Relaxed structures from a DFT study of these cases:
- bis(acetylacetonato)dioxomolybdenum adsorbed on a full inhibitor layer of acetic acid (bound by AcOH + NH2* → C2H3O2* + NH3; 4.3 per nm²) on amorphous Si3N4 with 4.3 NH2 and 4.3 NH per nm²
- the reaction N-H* + MoO2(acac)2 → N-MoO2(acac)* + Hacac (MoO2(acac)2 = bis(acetylacetonato)dioxomolybdenum) at a full inhibitor layer of acetic acid (bound by AcOH + NH2* → C2H3O2* + NH3; 4.3 per nm²) on amorphous Si3N4 with 4.3 NH2 and 4.3 NH per nm²
- the reaction [C2H3O2]* + MoO2(acac)2 → acac* + [C2H3O2]MoO2(acac) (MoO2(acac)2 = bis(acetylacetonato)dioxomolybdenum) at a full inhibitor layer of acetic acid (bound by AcOH + NH2* → C2H3O2* + NH3; 4.3 per nm²) on amorphous Si3N4 with 4.3 NH2 and 4.3 NH per nm²
- bis(acetylacetonato)dioxomolybdenum adsorbed on a full inhibitor layer of acetic acid (bound by AcOH + NH2* → C2H3O2* + NH3; 4.3 per nm²), less one molecule per cell, on amorphous Si3N4 with 4.3 NH2 and 4.3 NH per nm²
- the reaction N-H* + MoO2(acac)2 → N-MoO2(acac)* + Hacac (MoO2(acac)2 = bis(acetylacetonato)dioxomolybdenum) at a full inhibitor layer of acetic acid (bound by AcOH + NH2* → C2H3O2* + NH3; 4.3 per nm²), less one molecule per cell, on amorphous Si3N4 with 4.3 NH2 and 4.3 NH per nm²
- the reaction [C2H3O2]* + MoO2(acac)2 → acac* + [C2H3O2]MoO2(acac) (MoO2(acac)2 = bis(acetylacetonato)dioxomolybdenum) at a full inhibitor layer of acetic acid (bound by AcOH + NH2* → C2H3O2* + NH3; 4.3 per nm²), less one molecule per cell, on amorphous Si3N4 with 4.3 NH2 and 4.3 NH per nm²

They can include metastable forms and reference structures, such as a clean host or a free molecule. Learned potentials proposed many of the starting structures, and made any amorphous part.

A slab (C10H33N41O10Si31), relaxed in r2SCAN+rVV10 with the first 39 atoms held:
125
Lattice="10.7284 0 0 0.5929 10.8538 0 0 0 25" pbc="T T F"
H 2.188 4.547 6
H 5.754 2.33 6.18
H 10.494 4.261 6.169
H 3.997 7.335 6.398
H 6.981 8.052 6.418
H 3.483 2.948 6.589
H 6.258 10.457 6.727
H 5.228 4.859 6.786
Si 1.007 4.577 6.898
H 1.956 8.568 7.009
H 10.335 1.802 7.179
N 3.734 6.919 7.282
Si 5.192 1.868 7.478
N 3.711 2.662 7.536
N 8.811 6.255 7.483
H 2.967 10.382 7.474
N 5.474 0.144 7.553
H 8.732 0.884 7.606
H 11.187 8.916 7.608
N 0.959 6.191 7.706
Si 7.428 7.49 7.714
N 8.138 0.096 7.828
Si 4.791 5.75 7.882
Si 2.231 7.385 7.867
N 10.335 8.554 8.019
N 1.193 3.546 8.275
Si 10.277 6.88 8.401
N 3.258 10.443 8.433
Si 10.619 2.415 8.501
N 6.178 6.616 8.522
Si 6.697 0.455 8.707
N 6.376 2.136 8.839
Si 2.889 3.427 8.774
Si 9.291 9.658 8.783
Si 8.696 4.95 8.914
N 7.897 8.588 8.904
N 9.094 3.269 8.985
N 3.942 4.813 9.137
N 2.371 7.853 9.543
Si 2.27 0.8 9.611
N 0.549 1.142 9.555
Si 3.477 9.262 9.636
Si 7.491 3.037 9.833
N 9.806 5.952 9.79
N 7.268 4.742 9.879
N 3.086 2.269 9.998
N 4.975 8.645 10.023
Si 6.632 8.923 10.031
Si 6.414 6.199 10.215
N 7.106 10.534 10.335
N 9.648 10.54 10.3
Si 3.92 5.09 10.829
N 3.419 10.566 10.806
Si 10.535 0.258 10.883
Si 1.957 7.071 11.109
N 7.018 7.596 11.087
N 4.998 6.289 11.228
N 2.286 5.335 11.277
N 7.771 2.486 11.47
Si 10.014 5.759 11.462
Si 8.433 10.331 11.494
Si 3.665 2.46 11.618
N 4.653 3.804 11.646
Si 4.705 7.938 11.634
N 0.966 9.677 11.6
N 11.102 7.058 11.756
N 10.488 4.113 11.872
N 3.034 7.995 12.143
N 4.749 1.266 12.187
N 10.495 1.36 12.249
Si 9.424 2.746 12.27
Si 1.434 4.239 12.347
N 8.961 8.862 12.321
Si 4.383 10.707 12.252
Si 10.634 8.578 12.434
Si 6.451 1.728 12.511
N 8.678 6.013 12.482
Si 7.935 7.514 12.493
N 2.219 2.706 12.568
H 4.888 4.126 12.584
N 5.272 9.279 12.607
Si 2.138 9.363 12.839
N 7.392 0.372 12.874
Si 1.278 1.386 13.19
N 2.944 10.839 13.304
H 8.671 5.488 13.364
H 5.57 9.149 13.564
H 7.907 10.708 13.737
O 6.253 2.743 13.844
O 9.047 2.803 13.884
O 1.295 4.959 13.869
O 7.016 7.56 13.906
N 0.857 8.832 13.871
O 3.492 5.239 14.216
C 2.343 5.377 14.586
H 0.891 8.182 14.641
O 0.82 1.753 14.733
C 5.728 2.237 14.986
C 8.808 3.526 14.968
O 8.505 4.7 14.952
O 5.546 1.048 15.143
C 7.645 7.565 15.109
O 8.84 7.688 15.212
H 4.532 3.848 15.621
C 1.581 1.803 15.859
C 1.955 6.021 15.881
H 0.888 6.237 15.922
H 2.855 0.136 15.982
C 5.404 3.296 15.983
H 6.222 4.015 16.048
H 5.994 6.6 16.036
H 2.549 6.923 16.029
H 8.839 1.673 16.065
C 8.955 2.741 16.236
C 6.675 7.428 16.238
H 1.75 10.585 16.224
O 1.894 2.861 16.339
H 6.071 8.338 16.302
C 1.924 0.471 16.448
H 9.966 2.927 16.61
H 2.198 5.318 16.68
H 5.182 2.847 16.947
H 8.254 3.107 16.983
H 7.208 7.279 17.172
H 2.085 0.579 17.519

A slab (C20H47MoN41O16Si31), relaxed in r2SCAN+rVV10 with the first 39 atoms held:
156
Lattice="10.7284 0 0 0.5929 10.8538 0 0 0 30" pbc="T T F"
H 2.188 4.547 6
H 5.754 2.33 6.18
H 10.494 4.261 6.169
H 3.997 7.335 6.398
H 6.981 8.052 6.418
H 3.483 2.948 6.589
H 6.258 10.457 6.727
H 5.228 4.859 6.786
Si 1.007 4.577 6.898
H 1.956 8.568 7.009
H 10.335 1.802 7.178
N 3.734 6.919 7.282
Si 5.192 1.868 7.478
N 3.711 2.662 7.536
N 8.811 6.255 7.483
H 2.967 10.382 7.474
N 5.474 0.144 7.553
H 8.732 0.884 7.606
H 11.187 8.916 7.608
N 0.959 6.191 7.706
Si 7.428 7.49 7.714
N 8.138 0.096 7.828
Si 4.791 5.75 7.882
Si 2.231 7.385 7.867
N 10.335 8.554 8.019
N 1.193 3.546 8.275
Si 10.277 6.88 8.401
N 3.258 10.443 8.433
Si 10.619 2.415 8.501
N 6.178 6.616 8.522
Si 6.697 0.455 8.707
N 6.376 2.136 8.839
Si 2.889 3.427 8.774
Si 9.291 9.658 8.783
Si 8.696 4.95 8.914
N 7.897 8.588 8.904
N 9.094 3.269 8.985
N 3.942 4.813 9.137
N 2.371 7.853 9.543
Si 2.265 0.798 9.626
N 0.538 1.151 9.58
Si 3.492 9.258 9.628
Si 7.492 3.036 9.824
N 9.802 5.952 9.782
N 7.269 4.74 9.88
N 3.047 2.287 10.033
N 4.983 8.619 10.003
Si 6.635 8.919 10.034
Si 6.418 6.197 10.213
N 7.098 10.532 10.331
N 9.64 10.55 10.315
Si 3.921 5.089 10.829
N 3.445 10.555 10.792
Si 10.528 0.272 10.911
Si 1.962 7.068 11.097
N 7.048 7.585 11.084
N 5.011 6.283 11.231
N 2.285 5.334 11.255
Si 10.036 5.755 11.44
N 7.792 2.482 11.455
Si 8.413 10.353 11.503
Si 4.698 7.935 11.624
N 0.967 9.687 11.598
Si 3.614 2.458 11.677
N 4.608 3.802 11.666
N 11.098 7.066 11.727
N 10.526 4.12 11.84
N 3.035 7.994 12.127
N 4.745 1.283 12.2
Si 9.436 2.752 12.189
Si 4.392 10.716 12.246
N 10.46 1.353 12.313
N 8.967 8.881 12.349
Si 1.461 4.253 12.368
Si 10.649 8.579 12.422
Si 6.426 1.771 12.534
N 8.689 6.002 12.473
Si 7.954 7.52 12.491
H 4.864 4.126 12.596
N 5.286 9.275 12.569
N 2.192 2.697 12.69
Si 2.161 9.379 12.815
N 7.348 0.399 12.882
N 2.356 0.006 13.259
H 8.677 5.442 13.313
Si 1.196 1.393 13.422
H 5.647 9.218 13.513
O 6.238 2.895 13.74
H 7.725 10.71 13.709
O 9.02 3.174 13.806
O 1.367 5.137 13.819
N 0.898 8.789 13.845
O 7.087 7.591 13.954
H 9.359 0.274 14.087
O 3.578 5.404 14.086
O 0.383 2.842 14.509
C 2.447 5.548 14.497
H 0.973 8.11 14.586
C 9.993 3.355 14.66
O 5.784 10.831 14.942
H 6.375 5.1 14.982
C 9.345 0.034 15.141
O 0.919 0.684 15.091
C 6.524 2.977 15.059
O 8.991 7.439 15.128
C 7.785 7.587 15.106
H 4.372 8.774 15.218
H 9.5 9.901 15.284
H 9.785 5.307 15.356
H 8.692 0.756 15.639
H 4.971 4.293 15.636
C 6.061 4.277 15.627
C 4.723 10.847 15.553
C 10.705 0.082 15.723
O 7.093 2.117 15.678
C 9.736 4.294 15.771
C 2.12 6.158 15.825
H 2.947 9.665 15.816
O 3.567 1.126 15.917
H 1.082 6.478 15.898
C 4.024 9.557 15.891
H 2.799 6.986 16.025
H 8.736 4.144 16.171
H 5.997 7.281 16.238
C 6.944 7.813 16.315
H 6.721 8.884 16.365
H 10.5 4.181 16.535
H 6.424 4.392 16.646
H 2.308 5.385 16.579
H 4.268 9.275 16.919
C 0.722 10.295 16.972
H 9.291 2.071 17.202
H 7.49 7.516 17.207
H 10.576 9.707 17.223
O 3.416 3.519 17.262
Mo 3.232 1.892 17.72
O 1.032 2.372 17.727
O 2.198 0.072 18.017
C 1.711 10.258 17.959
O 4.737 1.41 18.316
C 9.437 2.231 18.264
H 8.986 3.19 18.536
C 0.165 2.226 18.635
H 8.897 1.462 18.817
H 2.333 8.583 19.106
H 0.568 8.775 19.068
C 1.515 9.308 19.111
O 2.824 2.221 19.752
C 0.479 2.094 19.999
H 1.586 9.863 20.048
C 1.777 2.169 20.481
H 10.394 2.011 20.706
C 2.044 2.195 21.956
H 2.647 1.326 22.226
H 2.639 3.078 22.195
H 1.128 2.201 22.543

A slab (C13H37N41O10Si31), relaxed in r2SCAN+rVV10 with the first 39 atoms held:
132
Lattice="10.7284 0 0 0.5929 10.8538 0 0 0 30" pbc="T T F"
H 2.188 4.547 6
H 5.754 2.33 6.18
H 10.494 4.261 6.169
H 3.997 7.335 6.398
H 6.981 8.052 6.417
H 3.483 2.948 6.589
H 6.258 10.457 6.727
H 5.228 4.859 6.786
Si 1.007 4.577 6.898
H 1.956 8.568 7.009
H 10.335 1.802 7.178
N 3.734 6.919 7.282
Si 5.192 1.868 7.478
N 3.711 2.662 7.536
N 8.811 6.255 7.483
H 2.967 10.382 7.474
N 5.474 0.144 7.553
H 8.732 0.884 7.606
H 11.187 8.916 7.608
N 0.959 6.191 7.706
Si 7.428 7.49 7.714
N 8.138 0.096 7.828
Si 4.791 5.75 7.882
Si 2.231 7.385 7.867
N 10.335 8.554 8.019
N 1.193 3.546 8.275
Si 10.277 6.88 8.401
N 3.258 10.443 8.433
Si 10.619 2.415 8.501
N 6.178 6.616 8.522
Si 6.697 0.455 8.707
N 6.376 2.136 8.839
Si 2.889 3.427 8.774
Si 9.291 9.658 8.783
Si 8.696 4.95 8.914
N 7.897 8.588 8.904
N 9.094 3.269 8.985
N 3.942 4.813 9.137
N 2.371 7.853 9.543
Si 2.268 0.801 9.617
N 0.548 1.152 9.569
Si 3.472 9.263 9.64
Si 7.494 3.037 9.839
N 9.814 5.938 9.778
N 7.269 4.743 9.88
N 3.086 2.27 10.003
N 4.972 8.649 10.015
Si 6.626 8.931 10.022
Si 6.414 6.198 10.215
N 7.102 10.539 10.333
N 9.645 10.556 10.299
Si 3.923 5.076 10.831
N 3.415 10.567 10.814
Si 10.527 0.276 10.897
Si 1.968 7.053 11.095
N 6.99 7.612 11.091
N 4.998 6.28 11.222
N 2.287 5.318 11.275
Si 10.016 5.753 11.447
N 7.77 2.491 11.486
Si 8.43 10.343 11.491
Si 3.65 2.454 11.633
Si 4.722 7.934 11.624
N 0.959 9.688 11.603
N 4.65 3.791 11.652
N 11.106 7.05 11.714
N 10.481 4.116 11.9
N 3.043 7.983 12.123
N 4.732 1.26 12.215
N 10.477 1.36 12.284
Si 9.414 2.752 12.309
N 8.965 8.87 12.305
Si 4.365 10.702 12.271
Si 1.433 4.238 12.364
N 8.676 6.034 12.438
Si 10.636 8.559 12.397
Si 6.438 1.733 12.516
Si 7.934 7.528 12.479
N 2.2 2.697 12.581
H 4.884 4.117 12.588
N 5.263 9.277 12.614
Si 2.142 9.336 12.819
N 7.384 0.377 12.879
Si 1.277 1.382 13.232
H 8.632 5.492 13.312
N 2.918 10.815 13.321
H 5.527 9.13 13.579
H 7.839 10.687 13.72
O 6.255 2.78 13.821
N 0.881 8.721 13.829
O 1.332 4.975 13.879
O 7.029 7.567 13.898
O 9.051 2.834 13.951
O 3.543 5.245 14.171
H 0.956 7.983 14.513
C 2.406 5.405 14.561
O 0.903 1.794 14.784
O 8.433 4.826 14.799
C 8.728 3.66 14.944
C 5.839 2.296 15.017
H 9.345 0.623 15.073
C 7.645 7.619 15.105
O 5.738 1.107 15.23
O 8.836 7.772 15.22
H 11.03 10.124 15.154
C 10.115 0.166 15.698
H 6.128 4.261 15.806
C 2.054 6.107 15.837
C 0.521 1.103 15.866
H 4.473 3.644 15.861
H 0.985 6.299 15.917
H 2.629 7.031 15.908
C 5.525 3.375 15.992
H 5.936 6.722 16.012
C 6.666 7.502 16.229
H 8.268 2.073 16.319
C 8.765 3.041 16.302
H 6.121 8.447 16.319
H 9.808 2.877 16.583
O 2.477 3.189 16.583
H 2.358 5.453 16.656
H 10.29 10.721 16.658
H 5.648 3.002 17.006
H 8.309 3.722 17.013
C 1.138 1.3 17.06
H 7.192 7.304 17.158
C 2.18 2.267 17.337
H 0.794 0.686 17.883
H 3.553 1.225 18.604
C 2.899 2.101 18.659
H 3.502 2.982 18.868
H 2.197 1.924 19.476

A molecule (C7H10MoO6), relaxed in r2SCAN+rVV10:
24
C7H10MoO6
C 0.142 -2.592 -2.942
C 0.633 -1.465 -2.103
O 0.836 -0.318 -2.679
O 0.857 -1.556 -0.882
H -0.81 -2.313 -3.395
H 0.026 -3.49 -2.342
H 0.845 -2.769 -3.756
Mo 1.523 0.701 -1.036
O 3.134 0.199 -1.096
O 1.497 2.258 -1.675
C -2.788 0.575 0.285
C -1.302 0.698 0.424
O -0.634 0.714 -0.642
C -0.719 0.786 1.706
C 0.639 0.914 1.899
C 1.229 1.065 3.261
O 1.519 0.916 0.948
H -3.019 -0.43 -0.076
H -3.311 0.742 1.223
H -3.139 1.275 -0.473
H -1.362 0.781 2.573
H 1.809 1.988 3.302
H 0.468 1.075 4.037
H 1.927 0.244 3.44

A slab (C18H46MoN42O14Si31), relaxed in r2SCAN+rVV10 with the first 39 atoms held:
152
Lattice="10.7284 0 0 0.5929 10.8538 0 0 0 30" pbc="T T F"
H 2.188 4.547 6
H 5.754 2.33 6.18
H 10.494 4.261 6.169
H 3.997 7.335 6.398
H 6.981 8.052 6.417
H 3.483 2.948 6.589
H 6.258 10.457 6.727
H 5.228 4.859 6.786
Si 1.007 4.577 6.898
H 1.956 8.568 7.009
H 10.335 1.802 7.178
N 3.734 6.919 7.282
Si 5.192 1.868 7.478
N 3.711 2.662 7.536
N 8.811 6.255 7.483
H 2.967 10.382 7.474
N 5.474 0.144 7.553
H 8.732 0.884 7.606
H 11.187 8.916 7.608
N 0.959 6.191 7.706
Si 7.428 7.49 7.714
N 8.138 0.096 7.828
Si 4.791 5.75 7.882
Si 2.231 7.385 7.867
N 10.335 8.554 8.019
N 1.193 3.546 8.275
Si 10.277 6.88 8.401
N 3.258 10.443 8.433
Si 10.619 2.415 8.501
N 6.178 6.616 8.522
Si 6.697 0.455 8.707
N 6.376 2.136 8.839
Si 2.889 3.427 8.774
Si 9.291 9.658 8.783
Si 8.696 4.95 8.914
N 7.897 8.588 8.904
N 9.094 3.269 8.985
N 3.942 4.813 9.137
N 2.371 7.853 9.543
Si 2.265 0.797 9.618
N 0.544 1.149 9.57
Si 3.486 9.261 9.635
Si 7.491 3.032 9.84
N 9.792 5.965 9.79
N 7.271 4.741 9.883
N 3.085 2.266 9.997
N 4.98 8.633 10.023
Si 6.639 8.915 10.036
Si 6.416 6.194 10.211
N 7.105 10.528 10.339
N 9.645 10.534 10.309
Si 3.932 5.088 10.83
N 3.421 10.56 10.811
Si 10.521 0.278 10.902
Si 1.967 7.067 11.101
N 7.048 7.575 11.078
N 5.008 6.289 11.237
N 2.301 5.338 11.273
Si 10.037 5.744 11.448
N 7.757 2.479 11.467
Si 8.428 10.328 11.504
Si 3.672 2.454 11.616
N 4.661 3.798 11.639
Si 4.7 7.939 11.638
N 0.961 9.685 11.599
N 11.112 7.052 11.743
N 10.518 4.109 11.819
N 3.032 7.996 12.142
N 4.748 1.259 12.188
N 10.487 1.36 12.29
Si 9.417 2.762 12.337
Si 1.44 4.231 12.318
N 8.961 8.846 12.332
Si 4.378 10.71 12.264
Si 10.637 8.572 12.411
Si 6.454 1.719 12.512
N 8.721 5.998 12.524
Si 7.947 7.492 12.492
N 2.222 2.705 12.563
H 4.905 4.107 12.577
N 5.262 9.279 12.606
Si 2.132 9.366 12.829
N 7.381 0.355 12.882
Si 1.289 1.396 13.206
N 2.93 10.837 13.314
H 8.85 5.57 13.437
H 5.703 9.194 13.509
O 6.236 2.729 13.848
H 7.98 10.713 13.766
O 1.361 4.943 13.868
O 6.982 7.573 13.863
N 0.857 8.799 13.855
N 9.045 3.097 13.973
H 8.188 3.606 14.142
O 3.567 5.295 14.146
C 2.424 5.377 14.545
H 9.078 2.309 14.608
H 0.91 8.129 14.607
O 0.742 1.788 14.734
C 5.794 2.203 15.023
C 7.027 6.932 15.039
O 5.568 1.025 15.163
H 4.938 6.945 15.319
O 7.91 6.171 15.363
O 8.781 9.658 15.363
C 1.395 2.419 15.724
H 4.956 4.013 15.722
H 2.701 9.289 15.688
O 2.599 2.524 15.772
C 2.067 5.965 15.882
C 5.827 7.268 15.869
H 1.005 6.187 15.967
H 5.773 8.352 16.002
C 5.658 3.254 16.074
H 2.665 6.859 16.06
H 6.626 3.737 16.227
H 10.538 3.712 16.227
H 3.244 10.847 16.244
H 2.34 5.228 16.642
C 2.865 9.879 16.587
O 11.274 10.269 16.577
O 8.486 1.154 16.661
C 0.443 2.978 16.733
H 5.876 6.766 16.832
Mo 9.308 10.332 16.828
H 5.3 2.805 16.995
H 10.498 2.199 17.093
H 3.618 9.411 17.219
C 1.579 10.051 17.322
H 9.177 5.53 17.399
O 9.726 8.262 17.507
H 0.987 3.433 17.557
O 7.633 10.012 17.874
C 9.026 7.466 18.185
H 10.598 6.033 18.321
C 9.509 6.056 18.3
C 7.193 9.057 18.621
H 5.274 9.969 18.644
C 1.535 10.014 18.703
C 7.805 7.834 18.798
O 9.985 10.572 18.945
H 9.097 5.543 19.168
H 2.456 9.819 19.235
C 5.91 9.391 19.315
H 7.298 7.1 19.409
C 11.107 10.317 19.452
H 5.392 8.502 19.668
H 6.135 10.032 20.172
C 11.216 10.361 20.951
H 0.632 0.252 21.257
H 0.833 9.396 21.327
H 10.251 10.6 21.388

A slab (C18H46MoN42O14Si31), relaxed in r2SCAN+rVV10 with the first 39 atoms held:
152
Lattice="10.7284 0 0 0.5929 10.8538 0 0 0 30" pbc="T T F"
H 2.188 4.547 6
H 5.754 2.33 6.18
H 10.494 4.261 6.169
H 3.997 7.335 6.398
H 6.981 8.052 6.417
H 3.483 2.948 6.589
H 6.258 10.457 6.727
H 5.228 4.859 6.786
Si 1.007 4.577 6.898
H 1.956 8.568 7.009
H 10.335 1.802 7.178
N 3.734 6.919 7.282
Si 5.192 1.868 7.478
N 3.711 2.662 7.536
N 8.811 6.255 7.483
H 2.967 10.382 7.474
N 5.474 0.144 7.553
H 8.732 0.884 7.606
H 11.187 8.916 7.608
N 0.959 6.191 7.706
Si 7.428 7.49 7.714
N 8.138 0.096 7.828
Si 4.791 5.75 7.882
Si 2.231 7.385 7.867
N 10.335 8.554 8.019
N 1.193 3.546 8.275
Si 10.277 6.88 8.401
N 3.258 10.443 8.433
Si 10.619 2.415 8.501
N 6.178 6.616 8.522
Si 6.697 0.455 8.707
N 6.376 2.136 8.839
Si 2.889 3.427 8.774
Si 9.291 9.658 8.783
Si 8.696 4.95 8.914
N 7.897 8.588 8.904
N 9.094 3.269 8.985
N 3.942 4.813 9.137
N 2.371 7.853 9.543
Si 2.262 0.795 9.613
N 0.541 1.142 9.564
Si 3.484 9.259 9.632
Si 7.49 3.033 9.839
N 9.797 5.965 9.79
N 7.272 4.743 9.887
N 3.08 2.266 9.993
N 4.979 8.632 10.011
Si 6.636 8.92 10.034
Si 6.421 6.2 10.214
N 7.108 10.531 10.341
N 9.646 10.523 10.31
Si 3.932 5.093 10.829
N 3.418 10.559 10.803
Si 10.524 0.265 10.897
Si 1.966 7.075 11.107
N 7.037 7.59 11.088
N 5.011 6.29 11.24
N 2.305 5.344 11.285
N 7.753 2.468 11.467
Si 10.032 5.751 11.455
Si 8.431 10.315 11.509
Si 3.664 2.458 11.608
N 4.655 3.802 11.644
Si 4.711 7.945 11.632
N 0.965 9.678 11.602
N 10.52 4.106 11.8
N 11.111 7.056 11.751
N 3.04 7.999 12.143
N 4.745 1.263 12.163
N 10.48 1.363 12.27
Si 9.411 2.776 12.297
Si 1.437 4.23 12.316
N 8.965 8.84 12.347
Si 4.375 10.714 12.25
Si 10.642 8.572 12.433
Si 6.441 1.702 12.492
N 8.725 6.01 12.528
Si 7.944 7.489 12.506
N 2.219 2.701 12.56
H 4.888 4.112 12.584
N 5.256 9.292 12.596
Si 2.141 9.369 12.836
N 7.367 0.345 12.88
Si 1.273 1.389 13.19
H 8.596 5.322 13.27
N 2.933 10.848 13.296
H 5.771 9.231 13.46
H 8.009 10.736 13.782
O 6.254 2.685 13.859
N 9.014 3.281 13.882
O 1.277 4.92 13.862
O 6.971 7.618 13.858
N 0.864 8.831 13.87
O 3.469 5.146 14.287
H 8.384 2.723 14.437
H 9.83 3.513 14.435
C 2.311 5.289 14.624
O 0.833 1.802 14.739
H 0.909 8.241 14.687
C 5.656 2.224 14.981
C 6.79 6.933 15
H 4.686 7.161 14.98
O 5.247 1.09 15.096
O 7.557 6.096 15.411
O 8.575 10.066 15.504
C 5.515 7.355 15.664
H 6.092 4.173 15.798
H 2.97 0.201 15.934
C 1.477 1.685 15.92
C 1.882 5.863 15.941
H 0.881 6.288 15.891
H 5.547 8.428 15.868
H 1.923 10.396 15.858
C 5.569 3.257 16.063
H 4.514 3.478 16.24
C 1.947 0.318 16.303
H 2.604 6.603 16.283
H 8.512 3.808 16.542
O 1.611 2.658 16.628
H 5.358 6.798 16.584
H 10.259 3.627 16.71
H 1.86 5.036 16.655
O 9.126 1.264 16.981
H 5.982 2.823 16.976
O 10.762 9.438 16.967
Mo 9.237 10.171 17.065
C 9.311 3.593 17.255
H 1.94 0.24 17.388
O 6.776 0.215 17.794
H 4.301 1.115 17.828
C 9.147 2.234 17.841
O 8.368 8.536 17.832
H 7.258 6.226 17.919
H 9.318 4.363 18.025
C 7.263 8.276 18.445
C 6.381 10.574 18.396
C 4.681 0.664 18.747
C 6.287 9.208 18.744
C 7.118 6.836 18.815
C 9.055 2.055 19.211
O 9.579 10.555 19.213
H 3.866 0.18 19.279
H 6.152 6.624 19.269
H 5.4 8.868 19.257
H 5.089 1.475 19.355
H 7.916 6.569 19.513
C 9.017 0.795 19.837
H 9.088 2.938 19.834
C 9.02 0.708 21.335
H 9.803 0.018 21.653
H 8.069 0.283 21.663
H 9.164 1.676 21.812

A slab (C18H46MoN42O14Si31), relaxed in r2SCAN+rVV10 with the first 39 atoms held:
152
Lattice="10.7284 0 0 0.5929 10.8538 0 0 0 30" pbc="T T F"
H 2.188 4.547 6
H 5.754 2.33 6.18
H 10.494 4.261 6.169
H 3.997 7.335 6.398
H 6.981 8.052 6.417
H 3.483 2.948 6.589
H 6.258 10.457 6.727
H 5.228 4.859 6.786
Si 1.007 4.577 6.898
H 1.956 8.568 7.009
H 10.335 1.802 7.178
N 3.734 6.919 7.282
Si 5.192 1.868 7.478
N 3.711 2.662 7.536
N 8.811 6.255 7.483
H 2.967 10.382 7.474
N 5.474 0.144 7.553
H 8.732 0.884 7.606
H 11.187 8.916 7.608
N 0.959 6.191 7.706
Si 7.428 7.49 7.714
N 8.138 0.096 7.828
Si 4.791 5.75 7.882
Si 2.231 7.385 7.867
N 10.335 8.554 8.019
N 1.193 3.546 8.275
Si 10.277 6.88 8.401
N 3.258 10.443 8.433
Si 10.619 2.415 8.501
N 6.178 6.616 8.522
Si 6.697 0.455 8.707
N 6.376 2.136 8.839
Si 2.889 3.427 8.774
Si 9.291 9.658 8.783
Si 8.696 4.95 8.914
N 7.897 8.588 8.904
N 9.094 3.269 8.985
N 3.942 4.813 9.137
N 2.371 7.853 9.543
Si 2.265 0.797 9.617
N 0.545 1.147 9.569
Si 3.485 9.261 9.635
Si 7.491 3.032 9.839
N 9.792 5.965 9.791
N 7.27 4.741 9.883
N 3.086 2.266 9.998
N 4.98 8.635 10.024
Si 6.639 8.915 10.037
Si 6.416 6.193 10.211
N 7.105 10.528 10.34
N 9.645 10.535 10.308
Si 3.93 5.09 10.829
N 3.422 10.56 10.811
Si 10.523 0.273 10.899
Si 1.965 7.071 11.103
N 7.048 7.574 11.078
N 5.006 6.291 11.236
N 2.298 5.341 11.27
Si 10.037 5.746 11.449
N 7.759 2.476 11.465
Si 8.428 10.328 11.504
Si 3.671 2.456 11.617
N 4.659 3.8 11.639
Si 4.701 7.94 11.638
N 0.964 9.679 11.59
N 11.11 7.055 11.747
N 10.516 4.109 11.819
N 3.033 7.998 12.143
N 4.75 1.262 12.188
N 10.488 1.358 12.286
Si 9.417 2.76 12.333
Si 1.438 4.235 12.316
N 8.96 8.847 12.331
Si 4.382 10.711 12.26
Si 10.637 8.576 12.416
Si 6.457 1.719 12.511
N 8.719 5.998 12.524
Si 7.946 7.492 12.492
N 2.221 2.709 12.562
H 4.898 4.112 12.578
N 5.264 9.281 12.606
Si 2.134 9.37 12.828
N 7.384 0.356 12.885
Si 1.287 1.401 13.202
N 2.932 10.843 13.31
H 8.849 5.574 13.438
H 5.694 9.194 13.514
O 6.24 2.735 13.844
H 7.971 10.709 13.766
O 1.356 4.952 13.863
O 6.978 7.565 13.863
N 0.854 8.827 13.853
N 9.047 3.085 13.972
H 8.199 3.606 14.146
O 3.562 5.294 14.137
C 2.419 5.396 14.532
H 9.065 2.285 14.594
O 0.746 1.78 14.736
H 0.889 8.235 14.667
C 5.802 2.213 15.021
C 7.015 6.911 15.032
O 5.585 1.034 15.167
H 4.927 6.895 15.304
O 7.895 6.144 15.353
O 8.813 9.521 15.377
H 2.832 10.577 15.611
C 1.362 2.481 15.707
H 4.923 4.003 15.717
O 2.561 2.604 15.781
C 2.067 6.03 15.849
H 2.61 6.97 15.947
C 5.808 7.236 15.856
H 0.997 6.196 15.96
H 5.737 8.32 15.985
C 5.654 3.271 16.064
H 10.565 3.868 16.086
H 6.608 3.788 16.194
C 0.372 3.094 16.645
H 2.417 5.361 16.64
H 3.153 9.187 16.635
O 0.552 10.074 16.637
O 8.536 1.005 16.696
C 2.894 10.252 16.651
H 5.86 6.738 16.821
H 10.35 2.364 16.949
Mo 9.307 10.177 16.862
H 5.325 2.823 16.997
H 3.688 10.803 17.152
C 1.584 10.409 17.343
H 9.161 5.384 17.446
H 0.881 3.52 17.506
O 9.713 8.118 17.56
O 7.605 9.848 17.863
C 9.006 7.322 18.227
C 9.49 5.912 18.347
H 10.579 5.89 18.369
H 5.094 9.381 18.421
C 7.15 8.895 18.607
C 1.516 10.838 18.657
C 7.773 7.684 18.82
O 9.932 10.491 18.976
H 1.848 0.263 19.14
H 9.076 5.4 19.215
C 5.819 9.196 19.217
H 7.261 6.952 19.427
C 11.06 10.829 19.421
H 5.466 8.384 19.849
H 5.893 10.116 19.8
C 10.52 0.367 20.871
H 9.895 1.25 21.016
H 0.802 0.58 21.213
H 10.678 10.421 21.473
